Relaxed structures from a DFT study of interstitial H near the interface of nitrided SiO2 on the polar faces of 4H-SiC

They can include metastable forms and reference structures, such as a clean host or a free molecule. Learned potentials proposed many of the starting structures, and made any amorphous part.

A periodic cell (C166H7N26O124Si244, charge +1), relaxed in HSE06:
567
Lattice="10.6704 11.089 0 -11.524 11.089 0 -0.4669 -0.38 26.8402" pbc="T T T"
C -3.536 11.789 0.562
C 7.561 11.789 0.557
C 3.287 7.291 0.706
C 0.203 7.945 0.694
C -9.494 13.149 0.731
C 1.603 13.149 0.731
C 2.861 18.38 0.705
C -0.223 19.032 0.694
C -0.968 2.939 0.818
C -4.761 6.517 0.765
C -1.395 14.027 0.821
C -5.188 17.605 0.766
C 1.214 5.059 0.885
N -2.725 8.787 0.913
N 8.372 8.785 0.911
N -5.692 9.566 0.896
N 5.404 9.566 0.893
N -0.554 10.969 0.922
N 10.543 10.969 0.921
N 4.578 12.465 0.949
C 0.787 16.147 0.886
N -1.851 5.824 1.031
N -8.647 10.248 0.966
N 2.449 10.249 0.966
N -6.518 12.465 0.952
N -4.429 14.696 0.998
N 6.667 14.697 0.994
N -7.331 15.372 1
N 3.766 15.373 0.999
N -2.278 16.911 1.034
Si -6.072 7.854 1.302
Si 5.025 7.853 1.302
Si 1.99 8.55 1.347
Si -1.052 9.287 1.314
Si -3.994 10.008 1.275
Si 7.101 10.007 1.27
Si -1.795 12.222 1.327
Si 9.301 12.223 1.321
Si 1.564 19.638 1.346
Si -1.479 20.375 1.31
Si 0.765 3.333 1.44
Si -2.323 4.137 1.448
Si 2.945 5.517 1.443
Si -3.053 7.077 1.42
Si -6.958 10.758 1.384
Si 4.137 10.758 1.383
Si -9.947 11.413 1.373
Si 1.149 11.413 1.377
Si -4.842 12.99 1.37
Si 6.253 12.991 1.364
Si -7.764 13.677 1.382
Si 3.331 13.677 1.382
Si 0.338 14.42 1.443
Si 2.518 16.606 1.443
Si -3.48 18.164 1.419
Si -0.162 6.25 1.483
Si -2.749 15.223 1.452
Si -5.683 15.866 1.455
Si 5.414 15.867 1.453
Si -0.589 17.336 1.483
C -6.107 7.774 3.216
C 4.99 7.773 3.215
C 1.989 8.497 3.243
C -0.974 9.238 3.225
C -3.971 10.03 3.203
C 7.125 10.029 3.198
C -1.842 12.222 3.231
C 9.253 12.223 3.226
C 1.563 19.585 3.243
C -1.401 20.326 3.223
C 0.745 3.335 3.307
C -2.268 4.09 3.314
C 2.88 5.565 3.311
C -0.122 6.288 3.334
C -3.122 7.058 3.294
C -6.958 10.733 3.27
C 4.139 10.733 3.268
C -9.948 11.468 3.265
C 1.149 11.468 3.266
C -4.815 12.944 3.261
C 6.28 12.945 3.255
C -7.813 13.68 3.277
C 3.284 13.68 3.276
C 0.318 14.422 3.309
C -2.695 15.176 3.318
C -5.67 15.917 3.32
C 5.427 15.918 3.318
C 2.453 16.654 3.311
C -0.549 17.375 3.334
C -3.55 18.145 3.294
Si 8.833 10.486 3.846
Si 0.297 1.607 3.886
Si 2.453 3.83 3.922
Si -0.552 4.562 3.93
Si -3.544 5.331 3.931
Si 4.581 6.063 3.917
Si 1.588 6.788 3.918
Si -1.411 7.539 3.915
Si -4.402 8.299 3.872
Si 6.694 8.298 3.869
Si -7.39 9.005 3.875
Si 3.706 9.005 3.874
Si 0.719 9.739 3.883
Si -2.261 10.486 3.857
Si -5.249 11.229 3.892
Si 5.846 11.23 3.886
Si -8.238 11.959 3.9
Si 2.857 11.959 3.903
Si -0.129 12.693 3.896
Si -3.119 13.44 3.902
Si 7.974 13.445 3.89
Si -6.099 14.178 3.911
Si 4.996 14.18 3.907
Si 2.024 14.918 3.924
Si -0.979 15.648 3.933
Si -3.97 16.416 3.933
Si 4.154 17.153 3.917
Si 1.161 17.875 3.918
Si -1.839 18.623 3.909
Si 0.293 20.826 3.876
C 0.295 1.609 5.781
C 2.446 3.834 5.806
C -0.551 4.569 5.81
C -3.544 5.328 5.81
C 4.578 6.063 5.803
C 1.585 6.791 5.807
C -1.413 7.538 5.801
C -4.407 8.284 5.78
C 6.691 8.282 5.778
C -7.391 9.005 5.784
C 3.708 9.004 5.781
C 0.724 9.736 5.781
C -2.265 10.48 5.763
C 8.83 10.48 5.755
C -5.252 11.227 5.793
C 5.845 11.227 5.788
C -8.236 11.963 5.796
C 2.86 11.963 5.796
C -0.13 12.696 5.787
C -3.115 13.439 5.795
C 7.975 13.447 5.783
C -6.096 14.181 5.801
C 5.001 14.184 5.795
C 2.017 14.925 5.807
C -0.978 15.657 5.812
C -3.971 16.412 5.813
C 4.15 17.154 5.803
C 1.157 17.881 5.809
C -1.842 18.62 5.797
C 0.295 20.824 5.778
Si 0.735 3.339 6.407
Si -2.269 4.09 6.403
Si 2.874 5.565 6.418
Si -0.13 6.307 6.412
Si -3.122 7.053 6.421
Si -6.105 7.784 6.422
Si 4.99 7.784 6.42
Si 2.005 8.514 6.425
Si -0.982 9.259 6.414
Si -3.971 9.999 6.411
Si 7.121 9.997 6.403
Si -6.958 10.728 6.416
Si 4.136 10.729 6.414
Si -9.942 11.46 6.378
Si 1.152 11.459 6.401
Si -1.837 12.197 6.398
Si 9.248 12.209 6.359
Si -4.819 12.948 6.422
Si 6.271 12.95 6.414
Si -7.799 13.69 6.416
Si 3.297 13.69 6.413
Si 0.307 14.423 6.412
Si -2.694 15.171 6.41
Si -5.676 15.911 6.426
Si 5.422 15.914 6.423
Si 2.447 16.652 6.419
Si -0.557 17.39 6.411
Si -3.552 18.136 6.42
Si 1.579 19.601 6.425
Si -1.416 20.337 6.386
C -1.44 1.13 8.252
C 0.736 3.337 8.293
C -2.275 4.095 8.277
C -5.252 4.824 8.312
C 2.877 5.562 8.298
C -0.135 6.31 8.289
C -3.119 7.048 8.314
C -6.108 7.78 8.315
C 4.99 7.777 8.313
C -9.096 8.515 8.33
C 2.004 8.511 8.323
C -0.98 9.261 8.308
C -3.975 9.996 8.306
C 7.122 9.994 8.301
C -6.964 10.73 8.318
C 4.137 10.727 8.311
C -9.959 11.454 8.275
C 1.156 11.454 8.281
C -1.836 12.193 8.277
C -4.821 12.951 8.312
C 6.272 12.955 8.305
C -7.798 13.688 8.299
C 3.304 13.694 8.292
C 0.307 14.427 8.294
C -2.699 15.178 8.283
C -5.68 15.908 8.315
C 2.449 16.654 8.298
C -0.564 17.4 8.29
C -3.547 18.131 8.315
C -1.421 20.342 8.295
Si -0.178 -0.094 8.744
Si -1.005 2.86 8.853
Si -3.97 3.596 8.932
Si 1.164 5.102 8.889
Si -1.831 5.811 8.929
Si -4.826 6.548 8.944
Si -2.686 8.775 8.94
Si 8.396 8.765 8.939
Si -5.678 9.495 8.95
Si 5.413 9.494 8.945
Si -0.544 10.984 8.935
Si -3.538 11.718 8.936
Si 7.536 11.717 8.924
Si -6.526 12.457 8.944
Si 4.564 12.456 8.936
Si -9.494 13.169 8.892
Si 1.607 13.167 8.886
Si -1.432 13.925 8.866
Si -4.394 14.681 8.938
Si 3.716 15.417 8.948
Si 0.736 16.184 8.89
Si -2.259 16.89 8.934
Si -5.257 17.632 8.945
Si -7.809 7.278 8.96
Si 3.286 7.28 8.957
Si 0.291 8.024 8.951
Si -8.664 10.235 8.956
Si 2.427 10.236 8.954
Si -7.382 15.416 8.951
Si -0.134 19.105 8.951
H -10.765 10.675 10.216
C -1.001 2.84 10.7
C 1.169 5.111 10.75
C 1.624 13.154 10.745
C -1.437 13.923 10.713
C 0.741 16.195 10.75
C -3.955 3.597 10.825
C -1.823 5.802 10.829
C -4.821 6.545 10.839
C -2.682 8.78 10.832
C -5.684 9.484 10.85
C 5.417 9.484 10.844
C -0.533 10.992 10.838
C -3.534 11.722 10.832
C 7.583 11.717 10.819
C -6.529 12.455 10.839
C 4.573 12.453 10.829
C -9.478 13.153 10.76
C -4.384 14.686 10.832
C -2.25 16.887 10.835
C -5.25 17.631 10.84
C -3.111 19.861 10.834
C -7.818 7.273 10.866
C 3.282 7.271 10.862
C 0.28 8.018 10.858
C -8.682 10.241 10.887
C 2.426 10.229 10.863
C -11.597 10.946 10.895
C -7.376 15.418 10.86
C 3.723 15.418 10.856
C -0.146 19.101 10.862
Si 0.739 3.346 11.146
Si 0.309 14.42 11.14
Si -1.388 1.176 11.414
Si -2.232 4.071 11.432
Si -3.106 7.05 11.434
Si -1.812 12.232 11.435
Si -4.818 12.962 11.443
Si 6.277 12.964 11.434
Si -2.656 15.148 11.438
Si -3.537 18.125 11.438
Si -5.231 4.822 11.477
Si 2.847 5.545 11.492
Si -0.12 6.281 11.488
Si -6.109 7.75 11.497
Si 4.986 7.751 11.494
Si -9.11 8.49 11.499
Si 1.985 8.496 11.485
Si -0.978 9.282 11.474
Si -3.975 10 11.455
Si 7.119 9.996 11.453
Si -6.945 10.728 11.472
Si 4.141 10.726 11.459
Si 1.165 11.483 11.502
Si -7.806 13.696 11.471
Si 3.281 13.689 11.46
Si -5.656 15.909 11.481
Si 2.419 16.628 11.492
Si -0.545 17.352 11.493
Si -1.421 20.307 11.514
Si -9.853 11.532 11.627
C 0.737 3.326 12.868
C 0.311 14.416 12.863
C -1.353 1.158 13.304
C -2.188 4.047 13.344
C -3.095 7.058 13.295
C -3.985 10.009 13.339
C 7.112 10.008 13.334
C 4.14 10.711 13.347
C -1.792 12.259 13.331
C -4.836 12.974 13.311
C 6.263 12.971 13.299
C -3.523 18.145 13.301
C -5.187 4.83 13.389
C 2.825 5.503 13.427
C -0.126 6.252 13.438
C -6.127 7.72 13.416
C 4.97 7.72 13.413
C -9.129 8.482 13.378
C 1.969 8.484 13.367
C -0.982 9.313 13.38
C -6.957 10.712 13.362
C -7.833 13.702 13.38
C 3.266 13.7 13.366
C -2.617 15.136 13.354
C -5.615 15.92 13.393
C 2.4 16.589 13.427
C -0.552 17.336 13.444
C -1.411 20.39 13.4
C -9.921 11.512 13.547
C 1.169 11.505 13.487
Si 0.358 1.852 13.907
Si -2.686 2.354 13.905
Si 2.213 3.741 13.886
Si -0.373 4.389 13.892
Si -3.428 5.332 13.918
Si -7.41 8.978 13.936
Si 3.683 8.982 13.925
Si 8.801 10.548 13.939
Si -2.29 10.554 13.942
Si 5.83 11.251 13.94
Si -0.064 12.926 13.887
Si -3.111 13.444 13.924
Si 1.787 14.821 13.88
Si -0.796 15.464 13.896
Si -3.856 16.416 13.924
Si -1.418 7.585 13.954
Si -4.394 8.263 13.968
Si 6.699 8.261 13.967
Si -5.259 11.251 13.951
Si -8.166 11.984 14.037
Si 2.911 11.978 14.001
Si -6.093 14.219 13.996
Si 4.999 14.216 13.987
Si -1.847 18.657 13.97
Si -6.542 5.958 14.055
Si 4.554 5.96 14.056
Si 1.567 6.736 14.083
Si -10.376 9.728 14.089
Si 0.72 9.743 14.064
Si 1.142 17.813 14.09
C 0.728 3.308 15.183
C 0.312 14.384 15.177
H -4.38 8.257 15.447
H 6.716 8.266 15.446
O -2.686 2.183 15.539
O -3.123 5.452 15.526
O 3.485 8.942 15.545
O -3.559 16.54 15.534
O -7.616 8.936 15.555
O -2.539 10.739 15.574
O 8.558 10.744 15.567
O 3.222 12.06 15.62
O -3.123 13.279 15.561
O 4.55 5.671 15.693
N -1.587 7.781 15.663
N -5.211 11.506 15.69
N 5.881 11.507 15.678
O -7.864 12.066 15.651
N 4.957 14.194 15.745
O 4.126 16.758 15.691
N -2.017 18.859 15.676
N 0.739 9.429 15.806
N -6.135 14.199 15.754
N 0.309 20.506 15.822
N 1.634 6.798 15.857
N 1.206 17.878 15.866
Si -3.588 11.845 16.192
Si 7.501 11.848 16.181
H 0.708 3.281 16.27
Si -8.966 8.428 16.298
Si 2.131 8.441 16.284
Si -6.442 12.565 16.305
Si 4.635 12.558 16.287
H 0.297 14.354 16.264
Si -2.098 6.324 16.425
Si -2.53 17.4 16.438
O -0.727 5.45 16.689
Si -0.615 8.781 16.693
Si -6.505 15.588 16.738
Si 4.594 15.583 16.733
O -1.158 16.527 16.697
Si -1.046 19.856 16.707
Si 0.616 6.263 17.178
Si 0.186 17.339 17.186
O -4.964 5.178 17.701
O -2.867 6.77 17.742
O 0.033 7.689 17.714
O -5.397 16.272 17.711
O -0.395 18.765 17.725
O -8.512 8.427 17.822
O 2.586 8.434 17.809
O -1.307 9.704 17.822
O -3.6 11.957 17.769
O 7.494 11.968 17.757
O -7.594 15.018 17.837
O 3.507 15.017 17.834
O -3.293 17.851 17.755
O -1.745 20.781 17.83
O -6.591 12.619 17.917
O 4.481 12.607 17.9
Si -4.21 6.347 18.52
Si -4.641 17.438 18.531
O 1.158 5.663 18.604
O 0.731 16.741 18.612
O -5.126 7.671 18.692
O 5.972 7.677 18.695
O 0.299 0.649 18.816
O -0.153 11.757 18.835
Si -7.515 13.678 18.76
Si 3.572 13.672 18.751
O 2.089 13.075 18.948
O -8.993 13.065 18.951
Si -1.08 10.477 19.219
Si -1.501 21.568 19.217
Si 2.467 8.862 19.346
O -5.071 10.335 19.305
O 6.042 10.34 19.3
Si -3.9 11.462 19.268
Si 7.202 11.477 19.26
Si -8.626 8.848 19.362
O -9.016 10.415 19.388
O 2.063 10.425 19.364
Si -9.79 11.825 19.567
Si 1.293 11.835 19.566
Si -5.556 8.834 19.736
Si 5.54 8.846 19.732
O -2.527 10.818 19.774
O 8.584 10.856 19.769
O -3.646 5.805 19.924
O -4.079 16.897 19.936
Si 0.687 6.38 20.026
O -7.145 8.761 19.982
O 3.949 8.789 19.967
Si 0.256 17.46 20.032
O -0.949 6.208 20.121
O 1.434 7.84 20.078
O -4.106 12.803 20.138
O 6.986 12.819 20.126
O -1.379 17.292 20.125
O 1.003 18.921 20.087
O -6.906 13.887 20.23
O 4.187 13.871 20.221
O -0.371 9.829 20.564
O -0.801 20.919 20.565
Si -2.286 5.509 20.749
O -2.598 14.964 20.847
Si -2.715 16.592 20.753
O -2.171 3.882 20.853
O -4.87 8.463 21.14
O 6.212 8.47 21.141
O -10.102 11.968 21.162
O 1 11.965 21.166
Si -3.184 2.704 21.33
Si -3.604 13.785 21.334
O 1.196 5.673 21.396
O 0.764 16.751 21.401
Si -6.393 13.701 21.748
Si 4.698 13.698 21.741
Si -10.885 10.697 21.83
Si 0.215 10.694 21.83
O -4.973 14.467 21.89
O 6.115 14.472 21.882
O -2.528 6.113 22.218
O -3.477 10.415 22.167
O 7.626 10.411 22.155
O -6.083 12.164 22.172
O 5.016 12.164 22.172
O -2.951 17.187 22.226
O -2.464 1.834 22.493
Si -4.478 9.205 22.502
Si 6.621 9.207 22.5
O -2.88 12.923 22.5
O -0.566 0.076 22.772
O -9.836 9.935 22.801
O 1.264 9.93 22.801
O -0.99 11.157 22.773
O -7.525 14.21 22.764
O 3.565 14.208 22.756
Si 1.297 5.779 23
Si -2.547 11.421 23.007
Si 8.545 11.422 22.999
Si 0.867 16.864 23.004
O -5.763 9.814 23.258
O 5.345 9.819 23.268
O -3.752 8.149 23.436
O 7.35 8.145 23.426
O 1.843 4.367 23.528
Si -3.362 6.598 23.491
O 2.343 6.916 23.462
Si -6.232 11.324 23.546
Si 4.866 11.327 23.548
O 1.414 15.455 23.536
Si -3.789 17.684 23.492
O 1.912 18.004 23.462
O -4.695 5.702 23.687
O -5.124 16.791 23.689
O -0.088 6.111 23.753
O -0.518 17.197 23.756
O -7.79 11.302 23.887
O 3.308 11.301 23.885
Si 3.19 3.665 24.038
Si 2.764 14.75 24.037
Si -9.06 10.364 24.163
Si 2.038 10.363 24.163
O -2.896 11.106 24.574
O 8.192 11.107 24.564
O -6.515 7.317 24.691
O 4.584 7.32 24.696
O 4.194 4.688 24.785
Si -5.804 5.865 24.837
Si 5.292 5.867 24.84
O -2.452 6.533 24.804
Si -8.109 7.524 24.798
Si 2.989 7.526 24.8
O -5.376 11.95 24.792
O 5.717 11.961 24.794
O 3.773 15.771 24.781
O -2.882 17.623 24.808
O -8.543 9.055 24.93
O 2.555 9.056 24.933
Si -0.968 6.049 25.107
O -10.006 11.231 25.136
O 1.09 11.231 25.134
O -8.876 13.636 25.075
O 2.223 13.632 25.075
Si -1.398 17.136 25.11
O -0.046 2.169 25.233
O -0.474 13.259 25.234
O -2.817 2.363 25.368
O -3.247 13.451 25.371
O -1.118 4.472 25.491
Si -3.916 11.951 25.522
Si 7.18 11.954 25.518
O -1.548 15.56 25.494
Si 1.432 1.661 25.691
Si 1.004 12.749 25.691
Si -1.358 2.913 25.84
Si -1.787 14 25.843
O 2.54 6.718 26.143
O -0.298 7.139 26.143
O 2.114 17.807 26.143
O -0.725 18.226 26.144
O -4.992 5.875 26.227
O -5.419 16.962 26.228
H 0.787 4.686 26.636
H 0.359 15.772 26.637
